Relaxed crystal structures

ZrMnAs (F-43m), relaxed in r2SCAN:
{"group": "F-43m", "cell": {"a": 6.026}, "sites": [["Zr", "4b", 0.5, 0.5, 0.5], ["Mn", "4c", 0.25, 0.25, 0.25], ["As", "4a", 0, 0, 0]]}

MnRuAs (P63/mmc), relaxed in r2SCAN:
{"group": "P6_3/mmc", "cell": {"a": 4.25, "c": 5.483}, "sites": [["Mn", "2a", 0, 0, 0], ["Ru", "2d", "1/3", "2/3", 0.75], ["As", "2c", "1/3", "2/3", 0.25]]}
